Relaxed point defects in Ag2Te3O8 (P-1)

Each is one defect in a periodic cell, named by the atoms that it adds and removes. Nearby atoms may have rearranged, and its site needn't be the most stable one. Unless it was free, the lattice is the bulk crystal's, which may come from another functional.

Ag in place of one O atom (Ag13O47Te18, charge -3), loosely relaxed in r2SCAN:
78
Lattice="3.5042 -6.3289 -7.1632 7.1426 -1.59 7.1634 -2.2932 -9.5056 7.1619" pbc="T T T"
O 3.85 -6.108 -5.294
Te 3.717 -7.186 -3.666
O 5.54 -6.831 -3.387
O 3.227 -5.408 -2.832
O 3.637 -8.194 -1.992
O 2.804 -12.472 -1.477
Te 3.526 -4.416 -1.174
O 1.47 -4.148 -1.14
O 5.689 -7.484 -0.371
O 3.292 -5.981 -0.154
O 0.658 -1.856 -0.171
Te 3.885 -7.892 -0.001
O 4.51 -9.79 0.184
O 8.92 -8.393 0.228
O 2.092 -8.342 0.202
Te 0.691 -3.531 0.751
Te 4.321 -11.491 1.076
O 6.404 -11.54 1.147
O 2.571 -3.648 1.079
O 2.292 -11.158 1.277
O 5.102 -3.314 1.449
Ag 0.258 -6.987 1.458
Ag 6.7 -6.961 1.53
O 4.126 -7.46 1.831
Te 7.659 -10.288 2.148
Te 3.794 -2.19 2.239
Te 0.968 -10.197 2.265
Ag 6.864 -13.603 2.409
Ag 0.103 -13.553 2.456
Ag 3.215 -5.476 2.538
O 0.716 -2.496 2.596
O 4.511 -10.934 2.856
O 9.029 -9.038 3.273
O 2.114 -9.075 3.434
O 0.822 -6.14 3.408
O 4.776 -14.108 3.478
O 7.47 -6.228 3.457
O 7.678 -11.479 3.64
Te 4.113 -8.794 3.639
O 0.824 -11.436 3.674
O 3.513 -3.413 3.689
O 6.213 -8.57 3.91
O -0.554 -8.412 3.893
O 7.642 -14.79 4.411
O 3.702 -6.997 4.461
Ag 7.962 -4.036 4.554
Ag 1.394 -3.848 4.684
Ag 5.192 -11.973 4.769
Te 4.601 -15.274 4.944
Te 7.331 -7.412 4.939
Te 0.667 -7.254 4.978
O 4.054 -9.79 5.427
Ag 1.449 -10.658 5.64
Ag 4.305 -2.693 5.607
Ag 7.646 -10.572 5.703
O 3.262 -14.225 5.78
O 6.026 -6.372 5.843
O 1.937 -5.725 5.895
O 5.799 -13.936 6.022
Te 3.905 -5.978 6.118
Te 7.783 -13.876 6.15
O -0.489 -8.969 6.808
O 6.301 -9.217 6.911
Te -2.252 -9.466 7.099
O 7.806 -15.491 7.172
O 4.893 -11.606 7.153
O 3.722 -7.526 7.205
Te 4.346 -9.584 7.319
O 2.377 -10.083 7.502
O 6.883 -13.238 8.244
Te 4.852 -13.136 8.274
O 5.501 -4.956 8.492
Ag 0.922 -8.576 8.56
O 5.147 -12.188 9.935
Ag 6.096 -6.438 10.34
O 2.658 -10.667 10.596
Te 4.666 -10.245 10.659
O 4.542 -11.231 12.326

Te in place of one Ag atom (Ag11O48Te19, charge +1), loosely relaxed in r2SCAN:
78
Lattice="3.5042 -6.3289 -7.1632 7.1426 -1.59 7.1634 -2.2932 -9.5056 7.1619" pbc="T T T"
O 3.826 -6.172 -5.297
Te 3.753 -7.118 -3.616
O 5.569 -6.736 -3.388
O 3.195 -5.426 -2.775
O 3.636 -8.094 -1.942
Ag 7.475 -8.863 -1.521
O 2.849 -12.526 -1.27
O 1.432 -4.38 -1.135
Te 3.45 -4.388 -1.086
O 5.795 -7.421 -0.357
O 0.248 -2.058 -0.098
O 4.535 -9.77 -0.037
Te 10.478 -8.01 -0.034
Te 4.005 -7.836 -0.002
O 3.462 -5.913 0.054
O 8.686 -8.344 0.349
O 2.227 -8.248 0.368
Te 4.165 -11.321 1.026
O 2.515 -3.472 1.042
Te 0.461 -3.541 1.067
O 5.096 -3.181 1.237
O 2.242 -11.068 1.307
Ag 0.337 -6.904 1.49
Ag 7.059 -6.939 1.483
O 6.235 -11.963 1.624
O 4.362 -7.622 1.913
Te 6.138 -13.861 2.096
Te 3.748 -2.171 2.104
Te 0.886 -10.119 2.291
Te 7.764 -10.371 2.397
Ag 0.266 -13.462 2.524
Ag 2.952 -5.481 2.476
O 4.559 -10.396 2.688
O 0.721 -2.517 2.732
O 9.036 -9.058 3.282
O 2.353 -8.912 3.357
Te 4.203 -8.686 3.539
O 0.813 -6.053 3.493
O 7.511 -6.075 3.487
O 3.634 -3.32 3.583
O 4.866 -13.725 3.714
O 0.858 -11.271 3.76
O 6.053 -8.452 3.761
O 7.688 -11.412 3.934
O -0.7 -8.478 3.954
O 3.795 -6.933 4.377
O 7.677 -14.916 4.47
Ag 1.517 -3.907 4.662
Ag 8.099 -3.942 4.697
Ag 5.569 -11.748 4.816
Te 7.398 -7.27 4.922
Te 0.715 -7.172 4.994
Te 4.617 -15.124 5.052
O 4.151 -9.714 5.204
Ag 1.615 -10.504 5.676
O 3.251 -14.12 5.819
Ag 8.231 -10.536 5.829
O 6.032 -6.295 5.827
O 1.994 -5.892 5.973
Te 7.901 -13.994 6.138
Te 4.051 -6.046 6.065
O 5.846 -14.015 6.22
O -0.687 -9.369 6.656
O 6.335 -9.11 6.786
O 5.067 -11.493 7.126
Te 4.571 -9.572 7.136
O 3.957 -7.618 7.155
O 7.896 -15.533 7.267
O 2.784 -9.96 7.459
Ag 0.576 -8.354 7.996
Te 4.847 -13.013 8.285
O 6.883 -13.064 8.46
O 5.531 -5.062 8.626
O 4.998 -9.402 9.046
O 5.017 -12.053 9.988
O 2.792 -10.368 10.333
Te 4.623 -10.291 10.756
O 4.216 -11.3 12.381

Te in place of one Ag atom (Ag11O48Te19, charge +3), loosely relaxed in r2SCAN:
78
Lattice="3.5042 -6.3289 -7.1632 7.1426 -1.59 7.1634 -2.2932 -9.5056 7.1619" pbc="T T T"
O 3.854 -6.082 -5.187
Te 3.795 -7.078 -3.565
O 5.646 -6.695 -3.283
O 3.194 -5.455 -2.687
O 3.737 -8.109 -1.932
Te 6.742 -6.162 -1.644
O 2.795 -12.57 -1.239
O 1.419 -4.394 -1.05
Te 3.395 -4.408 -0.993
O 5.743 -7.344 -0.273
O 0.619 -1.959 -0.059
O 4.521 -9.754 -0.041
Te 3.841 -7.895 0.009
O 3.41 -5.974 0.107
O 2.066 -8.333 0.233
O 8.932 -8.477 0.363
Te 4.19 -11.339 1.002
O 6.647 -11.583 1.09
O 2.595 -3.574 1.089
Te 0.563 -3.48 1.083
O 2.288 -11.138 1.259
O 5.134 -3.238 1.346
Ag 0.235 -6.949 1.511
Ag 6.672 -6.724 1.687
O 4.297 -7.707 1.883
Te 7.895 -9.883 2.045
Te 0.908 -10.174 2.233
Te 3.789 -2.233 2.225
Te 7.175 -12.908 2.408
Ag 0.167 -13.503 2.52
Ag 2.882 -5.559 2.552
O 4.613 -10.476 2.681
O 0.851 -2.411 2.741
O 5.425 -13.345 2.825
O 2.347 -9.027 3.294
O 9.066 -9.065 3.395
O 7.438 -11.236 3.504
O 0.729 -6.086 3.493
Te 4.179 -8.775 3.556
O 7.503 -6.1 3.581
O 0.862 -11.356 3.678
O 3.616 -3.415 3.68
O -0.68 -8.452 3.839
O 6.024 -8.452 3.76
O 7.716 -14.909 4.408
O 3.72 -7.055 4.374
Ag 1.433 -3.955 4.626
Ag 4.485 -12.244 4.729
Ag 8.124 -3.964 4.68
Te 7.316 -7.298 5.024
Te 0.635 -7.219 4.994
O 4.093 -9.798 5.205
Ag 1.502 -10.584 5.632
Ag 4.527 -2.88 5.592
Ag 7.836 -10.527 5.67
O 3.292 -14.235 5.814
O 5.982 -6.304 5.893
O 1.913 -5.9 5.949
Te 3.915 -6.044 6.03
O 5.802 -14.181 6.105
Te 7.81 -14.035 6.144
O 6.198 -9.123 6.841
O -0.429 -9.119 6.897
O 4.961 -11.497 7.097
Te 4.41 -9.566 7.149
Te -2.206 -9.54 7.191
O 3.833 -7.602 7.187
O 7.837 -15.577 7.268
O 2.614 -9.981 7.446
O 6.904 -13.107 8.347
Te 4.845 -13.004 8.278
Ag 0.947 -8.492 8.532
O 5.661 -4.781 8.578
O 4.722 -9.343 9.071
O 5.114 -12.026 9.943
O 2.794 -10.598 10.559
Te 4.632 -10.298 10.757
O 4.517 -11.31 12.446

Te in place of one Ag atom (Ag11O48Te19, charge -1), loosely relaxed in r2SCAN:
78
Lattice="3.5042 -6.3289 -7.1632 7.1426 -1.59 7.1634 -2.2932 -9.5056 7.1619" pbc="T T T"
Te 3.652 -7.18 -3.571
O 5.617 -7.014 -3.133
O 3.233 -5.36 -2.672
O 3.585 -8.135 -1.889
O 2.797 -12.573 -1.389
Ag 7.766 -8.896 -1.308
O 1.445 -4.215 -1.158
Te 3.485 -4.411 -1.034
O 5.745 -7.413 -0.259
O 4.564 -9.772 -0.057
Te 1.295 -15.678 -0.021
Te 3.943 -7.886 0.002
O 3.362 -5.985 0.051
O 2.165 -8.35 0.336
O 0.705 -1.748 0.293
O 9.026 -8.218 0.546
Te 4.458 -11.393 0.969
O 6.44 -11.551 1.069
Te 0.398 -3.457 1.167
O 2.333 -11.16 1.294
O 2.484 -3.687 1.278
O 5.093 -3.351 1.401
Ag 0.202 -6.904 1.461
O 2.041 -14.905 1.645
Ag 6.811 -6.81 1.567
O 4.27 -7.663 1.935
Te 0.993 -10.171 2.14
Te 7.658 -10.137 2.339
Te 3.707 -2.466 2.358
Ag 0.286 -13.461 2.468
Ag 6.776 -13.473 2.468
Ag 2.905 -5.662 2.51
O 4.686 -10.407 2.694
O 0.62 -2.829 2.946
O 2.364 -9.041 3.349
O 4.562 -14.222 3.377
O 0.776 -6.105 3.424
O 7.572 -6.071 3.475
O 0.824 -11.336 3.622
Te 4.194 -8.715 3.568
O 7.411 -11.442 3.682
O 8.767 -9.185 3.65
O -0.71 -8.42 3.775
O 6.011 -8.37 3.825
O 3.738 -3.587 3.873
O 7.67 -14.844 4.281
Ag 5.158 -11.947 4.534
O 3.675 -7.034 4.454
Ag 1.486 -3.966 4.733
Ag 8.161 -3.867 4.74
Te 0.646 -7.231 4.922
Te 4.526 -15.318 4.98
Te 7.393 -7.159 5.002
O 4.117 -9.77 5.201
Ag 1.58 -10.648 5.549
Ag 8.117 -10.569 5.68
O 3.261 -14.188 5.839
O 5.864 -13.717 5.845
O 5.988 -6.16 5.794
Te 7.827 -13.836 5.957
O 1.87 -5.934 5.992
Te 3.929 -6.008 6.115
O -0.396 -9.077 6.607
O 6.212 -9.119 6.842
O 7.692 -15.441 6.964
O 4.857 -11.447 7.104
Te 4.416 -9.516 7.128
O 3.903 -7.581 7.196
O 2.593 -9.906 7.366
Te 4.852 -12.991 8.207
O 6.882 -13.037 8.262
Te 0.59 -8.672 8.549
O 5.53 -4.736 8.537
O 4.679 -9.312 9.047
O 5.082 -12.031 9.899
O 2.788 -10.618 10.556
Te 4.606 -10.294 10.725
O 4.525 -11.334 12.432

Te in place of one Ag atom (Ag11O48Te19, charge -3), loosely relaxed in r2SCAN:
78
Lattice="3.5042 -6.3289 -7.1632 7.1426 -1.59 7.1634 -2.2932 -9.5056 7.1619" pbc="T T T"
Te 3.724 -7.154 -3.547
O 5.647 -6.987 -3.074
O 3.297 -5.36 -2.647
O 3.588 -8.114 -1.873
O 2.822 -12.688 -1.425
Ag 7.721 -8.849 -1.288
O 1.458 -4.24 -1.179
Te 3.462 -4.405 -0.975
O 5.762 -7.454 -0.238
O 4.535 -9.788 -0.065
Te 3.954 -7.896 0.015
O 3.387 -6.001 0.073
O 2.176 -8.36 0.342
O 0.775 -1.721 0.575
O 8.985 -8.168 0.706
Te 4.51 -11.421 0.944
O 6.489 -11.472 1.082
O 2.44 -3.787 1.213
Te 0.441 -3.497 1.242
O 2.338 -11.241 1.285
O 5.04 -3.255 1.351
O 1.964 -14.825 1.532
Ag 0.119 -6.873 1.478
Ag 6.867 -6.804 1.543
O 4.277 -7.654 1.946
Te 0.98 -10.262 2.113
Ag 6.714 -13.353 2.41
Te 7.7 -10.023 2.364
Te 3.695 -2.352 2.384
Ag 0.231 -13.536 2.462
Ag 2.999 -5.607 2.568
O 4.679 -10.378 2.681
O 0.659 -2.893 3.029
O 2.357 -9.039 3.327
O 4.497 -14.136 3.383
O 0.843 -6.135 3.403
O 7.555 -6.094 3.49
O 0.876 -11.392 3.625
Te 4.175 -8.711 3.572
O -0.454 -8.466 3.629
O 7.383 -11.272 3.743
O 8.809 -9.074 3.661
O 5.99 -8.353 3.848
O 3.745 -3.541 3.85
O 7.791 -14.337 4.072
Ag 5.205 -11.91 4.53
O 3.659 -7.025 4.477
Ag 1.489 -4.047 4.744
Ag 8.2 -3.913 4.685
Te 0.628 -7.382 4.808
Te 4.574 -15.209 4.979
Te 7.369 -7.18 5.022
O 4.097 -9.763 5.205
O 6.725 -2.367 5.471
Ag 1.568 -10.69 5.554
Ag 8.154 -10.566 5.707
O 5.999 -6.165 5.809
O 3.29 -14.17 5.915
Te 7.907 -13.831 5.864
O 5.886 -13.685 5.859
Te 3.89 -5.971 6.146
O 1.903 -5.87 6.089
O 7.654 -15.648 6.514
O -0.423 -9.174 6.581
O 6.182 -9.091 6.839
O 4.874 -11.436 7.095
Te 4.385 -9.509 7.136
O 3.872 -7.565 7.208
O 2.555 -9.893 7.345
Te 4.805 -12.991 8.203
O 6.83 -13.162 8.362
Te 0.493 -8.649 8.466
O 5.542 -4.694 8.634
O 4.644 -9.344 9.027
O 5.037 -12.029 9.866
O 2.632 -10.626 10.482
Te 4.573 -10.285 10.757
Te 4.865 -11.071 14.269

Te in place of one Ag atom (Ag11O48Te19, charge -2, atomic moments summing to 0.8 μB), loosely relaxed in r2SCAN:
78
Lattice="3.5042 -6.3289 -7.1632 7.1426 -1.59 7.1634 -2.2932 -9.5056 7.1619" pbc="T T T"
Te 3.634 -7.242 -3.564
O 5.628 -7.036 -3.219
O 3.205 -5.387 -2.68
O 3.62 -8.101 -1.843
O 2.785 -12.696 -1.492
Ag 7.57 -8.714 -1.223
Te 3.47 -4.427 -1.06
O 1.452 -4.19 -1.132
O 5.764 -7.45 -0.224
O 4.547 -9.794 -0.069
Te 3.94 -7.885 0.026
Te 10.575 -7.929 0.063
O 3.397 -5.976 0.071
O 2.174 -8.368 0.358
O 0.765 -1.685 0.749
Te 4.511 -11.414 0.937
O 6.498 -11.505 1.075
O 9.032 -8.008 1.075
O 2.369 -11.279 1.291
Te 0.436 -3.501 1.33
O 5.073 -3.231 1.254
O 2.442 -3.677 1.357
Ag 0.202 -6.811 1.45
Ag 6.764 -6.737 1.622
O 2.051 -14.848 1.668
O 4.265 -7.634 1.949
Te 0.984 -10.295 2.086
Te 3.767 -2.245 2.24
Ag 0.134 -13.589 2.427
Ag 6.754 -13.416 2.394
Te 7.67 -10.09 2.408
Ag 3.203 -5.508 2.613
O 4.712 -10.368 2.657
O 0.538 -2.957 3.145
O 4.492 -14.218 3.236
O 2.375 -9.091 3.334
O 0.96 -6.02 3.395
O -0.448 -8.288 3.468
O 0.808 -11.396 3.617
Te 4.187 -8.711 3.572
O 7.49 -6.009 3.554
O 7.376 -11.405 3.731
O 8.767 -9.198 3.773
O 5.994 -8.316 3.824
O 3.825 -3.341 3.758
O 7.745 -14.558 4.054
Ag 5.151 -11.943 4.495
O 3.645 -7.041 4.484
Te 0.65 -7.305 4.732
Ag 8.113 -3.797 4.746
Ag 1.814 -3.963 4.773
Te 4.543 -15.289 4.874
Te 7.361 -7.125 5.066
O 4.161 -9.79 5.185
Ag 1.682 -10.727 5.472
O 3.255 -14.212 5.749
O 5.868 -13.756 5.739
Ag 8.127 -10.624 5.731
O 6.435 -2.492 5.728
Te 7.874 -13.909 5.839
O 5.97 -6.168 5.89
O 1.858 -5.893 6.113
Te 3.879 -5.996 6.169
O 7.636 -15.656 6.609
O -0.55 -9.204 6.606
O 6.213 -9.054 6.82
O 4.998 -11.441 7.066
Te 4.439 -9.537 7.116
O 3.832 -7.612 7.202
O 2.625 -9.987 7.305
Te 4.847 -13.009 8.163
O 6.876 -13.213 8.286
Te 0.449 -8.618 8.433
O 5.541 -4.671 8.616
O 4.712 -9.351 9.004
O 5.056 -12.082 9.815
O 2.683 -10.437 10.338
Te 4.621 -10.259 10.727

Te in place of one O atom (Ag12O47Te19, charge +2), loosely relaxed in r2SCAN:
78
Lattice="3.5042 -6.3289 -7.1632 7.1426 -1.59 7.1634 -2.2932 -9.5056 7.1619" pbc="T T T"
O 3.67 -6.274 -5.271
Ag 2.348 -4.116 -4.545
Te 3.709 -7.249 -3.608
O 5.518 -6.771 -3.443
Ag 2.388 -11.061 -3.208
O 3.137 -5.583 -2.747
O 3.782 -8.244 -1.957
O 2.849 -12.571 -1.352
O 1.4 -4.471 -1.144
Te 3.406 -4.485 -1.109
O 5.821 -7.293 -0.404
O 4.863 -9.693 -0.076
O 0.316 -2.13 -0.137
Te 4.067 -7.903 -0.032
O 3.377 -6.044 0.021
O 8.722 -8.495 0.183
O 2.322 -8.501 0.266
Te 4.596 -11.378 0.802
O 2.545 -3.663 1.008
Te 0.487 -3.642 0.998
O 6.494 -11.674 1.154
O 2.276 -11.433 1.284
Ag 0.902 -7.173 1.524
Ag 7.141 -7.158 1.456
Te 3.587 -2.011 1.824
O 4.414 -7.693 1.879
Ag 2.771 -13.661 1.979
Te 1.004 -10.457 2.234
Te 7.673 -10.393 2.238
Ag 3.154 -5.464 2.526
O 4.691 -10.448 2.613
O 0.802 -2.584 2.666
O 2.377 -9.059 3.266
O 3.822 -3.108 3.334
O 9.041 -9.275 3.413
Te 4.201 -8.797 3.503
O 7.435 -6.277 3.481
O 0.763 -6.112 3.505
O 4.776 -14.021 3.707
O 1.004 -11.632 3.695
O 7.51 -11.517 3.751
O 6.02 -8.548 3.86
O -0.466 -8.567 3.984
O 3.737 -7.006 4.324
Ag 1.775 -3.873 4.538
O 7.635 -14.927 4.566
Ag 5.279 -11.952 4.631
Ag 7.337 -4.193 4.561
Te 7.397 -7.434 4.962
Te 0.775 -7.215 5.066
Te 4.472 -15.434 5.159
O 4.124 -9.858 5.22
Ag 0.319 -10.659 5.442
Ag 4.297 -2.681 5.395
Ag 8.227 -10.678 5.698
O 3.192 -14.242 5.793
O 6.072 -6.34 5.794
O 1.974 -5.736 5.927
Te 4.091 -6.075 6.017
O 5.737 -14.199 6.284
Te 7.711 -14.053 6.279
O -0.626 -9.348 6.832
O 6.484 -9.159 6.888
O 5.297 -11.594 7.02
O 3.962 -7.644 7.016
Te 4.701 -9.608 7.05
Te 7.022 -1.742 7.12
O 7.857 -15.649 7.318
O 2.809 -12.081 8.019
Te 4.782 -13.016 8.19
O 1.273 -7.87 8.175
O 6.804 -13.333 8.418
O 5.575 -5.098 8.671
Te 2.561 -8.047 9.456
O 5.015 -12.156 9.916
O 2.454 -9.941 9.863
Te 4.854 -10.252 10.727
O 4.35 -11.306 12.274

Te in place of one O atom (Ag12O47Te19, charge +4), loosely relaxed in r2SCAN:
78
Lattice="3.5042 -6.3289 -7.1632 7.1426 -1.59 7.1634 -2.2932 -9.5056 7.1619" pbc="T T T"
O 3.776 -6.101 -5.155
Te 3.697 -7.139 -3.524
O 5.58 -6.983 -3.303
O 3.245 -5.545 -2.591
O 3.675 -8.186 -1.873
Te 6.866 -6.34 -1.779
O 2.611 -12.428 -1.412
O 1.393 -4.24 -1.15
Te 3.229 -4.393 -0.749
O 5.641 -6.836 -0.319
O 4.929 -9.525 -0.058
Te 3.892 -7.853 0.026
O 0.465 -1.96 -0.025
Te 0.035 -0.02 0.036
O 3.074 -6.083 0.144
O 8.857 -8.329 0.244
O 2.226 -8.611 0.296
Te 4.591 -11.245 0.771
O 2.551 -3.646 1.017
O 6.501 -11.503 1.11
Te 0.284 -3.474 1.1
O 5.097 -3.245 1.277
O 2.348 -11.235 1.353
Ag -0.027 -6.873 1.555
Ag 6.975 -6.79 1.566
O 4.369 -7.599 1.878
Te 1.02 -10.151 2.099
Te 7.632 -10.164 2.213
Te 3.754 -2.293 2.194
O 4.749 -10.298 2.615
Ag 2.876 -5.576 2.569
Ag 6.481 -13.487 2.678
O 0.699 -2.523 2.731
Ag 0.884 -13.382 2.793
O 2.347 -8.981 3.291
Te 3.685 -13.101 3.42
O 9.014 -9.178 3.433
O 0.72 -6.004 3.441
Te 4.179 -8.708 3.536
O 7.702 -6.124 3.497
O 0.779 -11.302 3.625
O 3.648 -3.496 3.639
O 7.466 -11.423 3.654
O 6.022 -8.349 3.816
O -0.761 -8.24 3.764
O 3.666 -6.994 4.394
O 7.44 -14.962 4.456
Ag 1.498 -3.892 4.587
Ag 7.972 -3.94 4.584
Te 7.373 -7.282 4.93
Te 0.515 -7.101 4.948
O 3.615 -14.172 5.047
Ag 5.712 -11.559 4.96
O 4.063 -9.722 5.203
Ag 8.43 -10.747 5.544
Ag 4.577 -2.904 5.533
Ag 1.282 -10.367 5.56
O 6.008 -6.224 5.787
Te 4.025 -6.041 6.041
O 1.79 -5.747 6.023
Te 7.742 -14.057 6.194
O 5.67 -14.578 6.464
O -0.43 -9.211 6.938
O 6.117 -9.129 6.897
O 4.812 -11.491 7.051
Te 4.306 -9.476 7.151
O 3.813 -7.552 7.163
O 8.05 -15.51 7.358
O 2.478 -9.857 7.407
O 6.875 -13.034 8.236
Te 4.862 -12.992 8.285
O 5.484 -4.853 8.504
Ag 0.933 -8.543 8.604
O 4.512 -9.195 9.099
O 5.143 -11.897 9.877
O 2.747 -10.681 10.512
Te 4.569 -10.254 10.732
O 4.592 -11.278 12.398

Te in place of one O atom (Ag12O47Te19, charge -2), loosely relaxed in r2SCAN:
78
Lattice="3.5042 -6.3289 -7.1632 7.1426 -1.59 7.1634 -2.2932 -9.5056 7.1619" pbc="T T T"
O 3.954 -6.226 -5.236
Te 3.672 -7.168 -3.565
O 5.499 -7.076 -3.19
O 3.324 -5.431 -2.71
O 3.422 -8.156 -1.911
Te 6.702 -5.959 -1.866
O 2.772 -12.544 -1.225
O 1.471 -4.232 -1.173
Te 3.402 -4.385 -0.977
O 5.512 -4.864 -0.917
O 5.696 -7.476 -0.433
O 4.519 -9.764 -0.099
O 0.448 -1.979 -0.063
Te 3.868 -7.887 -0.012
O 3.193 -6.006 0.014
Te 0.025 -0.031 0.008
O 8.86 -8.337 0.309
O 2.109 -8.369 0.365
Te 4.368 -11.317 1.028
Te 0.385 -3.514 1.05
O 2.516 -3.553 1.103
O 6.432 -11.546 1.219
O 2.325 -11.06 1.324
O 5.094 -3.25 1.38
Ag 6.926 -6.981 1.48
Ag 0.178 -6.813 1.607
O 4.302 -7.577 1.828
Te 7.627 -10.242 2.166
Te 0.987 -10.019 2.202
Te 3.744 -2.243 2.189
Ag 2.829 -5.491 2.431
Ag 6.712 -13.602 2.51
Ag 0.704 -13.378 2.625
O 4.701 -10.233 2.599
O 0.624 -2.585 2.752
Te 3.986 -13.603 3.205
O 2.178 -8.963 3.299
O 9.008 -8.952 3.251
O 7.654 -6.036 3.415
Te 4.212 -8.595 3.573
O 6.247 -8.324 3.63
O 0.716 -5.995 3.569
O 7.615 -11.317 3.698
O 0.801 -11.222 3.661
O 3.559 -3.345 3.697
O -0.721 -8.336 3.819
O 3.797 -6.394 4.264
O 7.614 -14.917 4.484
Ag 8.126 -3.925 4.64
Ag 5.586 -11.926 4.712
Ag 1.482 -3.911 4.69
Te 7.402 -7.256 4.828
Te 0.634 -7.159 5.05
O 4.371 -10.056 5.286
Ag 1.718 -10.63 5.504
Ag 4.344 -2.72 5.632
Ag 7.981 -10.431 5.721
O 6.053 -6.29 5.804
Te 4.009 -5.955 6.053
O 1.895 -5.897 6.071
O 5.775 -14.135 6.241
Te 7.768 -13.979 6.241
O -0.498 -9.205 6.765
O 3.834 -7.724 6.885
O 6.311 -9.123 6.976
Te 4.507 -9.602 7.107
O 7.919 -15.533 7.327
O 5.09 -11.531 7.262
O 2.688 -10.085 7.376
O 6.909 -13.243 8.338
Te 4.926 -13.096 8.327
Ag 1.161 -8.685 8.252
O 5.526 -4.918 8.492
O 4.635 -9.248 9.08
O 5.12 -11.999 9.965
O 2.771 -10.585 10.513
Te 4.602 -10.269 10.757
O 4.463 -11.294 12.408

Te in place of one O atom (Ag12O47Te19, charge -4), loosely relaxed in r2SCAN:
78
Lattice="3.5042 -6.3289 -7.1632 7.1426 -1.59 7.1634 -2.2932 -9.5056 7.1619" pbc="T T T"
O 3.582 -5.728 -5.498
Te 3.743 -7.133 -3.573
O 5.809 -7.342 -2.81
O 3.34 -5.373 -2.608
O 3.427 -8.085 -1.848
Te 6.739 -6.048 -1.807
O 2.809 -12.696 -1.282
O 1.46 -4.203 -1.205
O 5.511 -4.898 -0.885
Te 3.458 -4.397 -0.915
O 5.676 -7.461 -0.169
O 4.469 -9.763 -0.097
Te 3.842 -7.882 0.023
O 3.181 -6.023 0.074
O 8.724 -8.421 0.215
O 2.086 -8.395 0.411
O 0.592 -1.845 0.365
Te 4.462 -11.337 0.994
O 6.486 -11.425 1.085
O 2.449 -3.697 1.119
Te 0.376 -3.556 1.158
O 2.394 -11.114 1.394
Ag 6.983 -6.889 1.533
Ag 0.128 -6.86 1.588
O 4.147 -7.57 1.949
Te 1.028 -10.118 2.226
Te 7.695 -10.038 2.214
Te 3.692 -2.301 2.227
Ag 6.521 -13.514 2.413
Ag 0.423 -13.398 2.507
Ag 2.77 -5.589 2.548
O 4.759 -10.208 2.603
O 0.582 -2.931 2.935
Te 3.898 -13.724 3.248
O 8.967 -8.952 3.351
O 7.611 -5.993 3.446
O 2.405 -9.04 3.454
Te 4.224 -8.613 3.574
O 0.782 -6.233 3.558
O 3.655 -3.6 3.596
O 0.927 -11.332 3.678
O 7.432 -11.118 3.718
O 6.04 -8.2 3.704
O -0.443 -8.591 3.802
O 7.7 -14.087 4.231
O 3.684 -6.97 4.481
Ag 5.431 -11.875 4.624
Ag 1.394 -4.046 4.709
Ag 8.265 -3.861 4.686
Te 0.567 -7.463 4.989
Te 7.407 -7.102 4.956
O 4.319 -9.678 5.191
Ag 1.707 -10.724 5.555
Ag 4.325 -2.887 5.55
Ag 8.075 -10.443 5.702
O 6.025 -6.128 5.77
Te 7.891 -13.787 6.026
O 1.929 -5.84 6.08
O 5.846 -13.625 6.234
Te 3.881 -5.92 6.163
O 7.549 -15.642 6.519
O -0.591 -9.149 6.642
O 6.293 -8.965 6.859
O 5.044 -11.334 7.101
Te 7.038 -1.588 7.066
Te 4.502 -9.43 7.154
O 3.906 -7.515 7.212
O 2.675 -9.89 7.261
Te 4.977 -12.968 8.11
Ag 0.957 -8.739 8.219
O 2.727 -12.617 8.339
O 6.915 -13.063 8.482
O 5.489 -4.824 8.545
O 4.655 -9.262 9.025
O 5.056 -11.937 9.849
O 2.639 -10.708 10.512
Te 4.55 -10.34 10.808
O 4.492 -11.752 12.41

Te in place of one O atom (Ag12O47Te19, charge +1, atomic moments summing to 0.8 μB), loosely relaxed in r2SCAN:
78
Lattice="3.5042 -6.3289 -7.1632 7.1426 -1.59 7.1634 -2.2932 -9.5056 7.1619" pbc="T T T"
O 3.744 -6.2 -5.255
Te 3.709 -7.204 -3.575
O 5.53 -6.878 -3.358
O 3.266 -5.474 -2.733
O 3.614 -8.226 -1.93
O 5.55 -4.775 -1.196
O 1.469 -4.318 -1.202
O 2.901 -12.65 -1.114
Te 3.498 -4.479 -1.053
O 5.706 -7.503 -0.316
O 4.513 -9.846 -0.079
O 0.398 -2.001 -0.123
Te 3.918 -7.953 0.008
O 3.317 -6.053 0.018
O 2.161 -8.445 0.345
O 8.741 -8.402 0.276
Te 4.532 -11.396 0.999
Te 0.409 -3.543 0.996
O 6.506 -11.465 1.096
O 2.464 -3.724 1.123
O 2.405 -11.381 1.461
Ag 6.861 -6.932 1.476
Ag 3.075 -13.952 1.58
Ag 0.36 -6.976 1.557
O 4.25 -7.702 1.935
Te 3.574 -2.281 2.03
Te 7.642 -10.227 2.242
Te 1.047 -10.342 2.284
Ag 2.972 -5.584 2.533
Ag 0.331 -13.527 2.569
O 4.751 -10.408 2.703
O 0.709 -2.565 2.682
O 9.025 -9.092 3.376
O 7.595 -6.129 3.38
O 2.402 -9.114 3.458
O 0.729 -6.122 3.536
Te 4.217 -8.741 3.586
O 3.658 -3.316 3.584
O 4.665 -14.042 3.655
O 7.522 -11.43 3.681
O 0.894 -11.445 3.793
O 6.036 -8.381 3.79
O -0.498 -8.611 3.99
O 7.907 -14.728 4.404
O 3.709 -7.004 4.407
Ag 5.364 -11.994 4.646
Ag 8.015 -3.977 4.639
Ag 1.533 -3.944 4.625
Te 7.438 -7.226 4.896
Te 4.57 -15.302 5.099
Te 0.749 -7.228 5.073
O 4.277 -9.789 5.281
Ag 4.058 -2.591 5.614
Ag 8.113 -10.649 5.685
O 6.082 -6.141 5.682
Ag 1.05 -10.386 5.774
O 5.901 -14.031 6.048
O 1.96 -5.857 6.018
Te 4.072 -5.946 6.025
Te 7.898 -13.935 6.164
O 6.594 -9.156 6.826
O -0.628 -9.184 6.861
O 5.112 -11.572 7.085
Te 4.771 -9.537 7.129
O 4.172 -7.446 7.142
Te 7.009 -1.647 7.112
O 7.826 -15.537 7.245
O 2.367 -9.636 7.449
Te 4.865 -13.053 8.261
O 2.779 -12.561 8.345
O 6.909 -13.199 8.414
O 5.517 -4.967 8.586
Te 2.168 -8.491 8.977
Ag 4.832 -7.097 9.611
O 5.035 -12.186 9.977
O 2.391 -10.034 10.137
Te 4.825 -10.252 10.706
O 4.269 -11.174 12.311
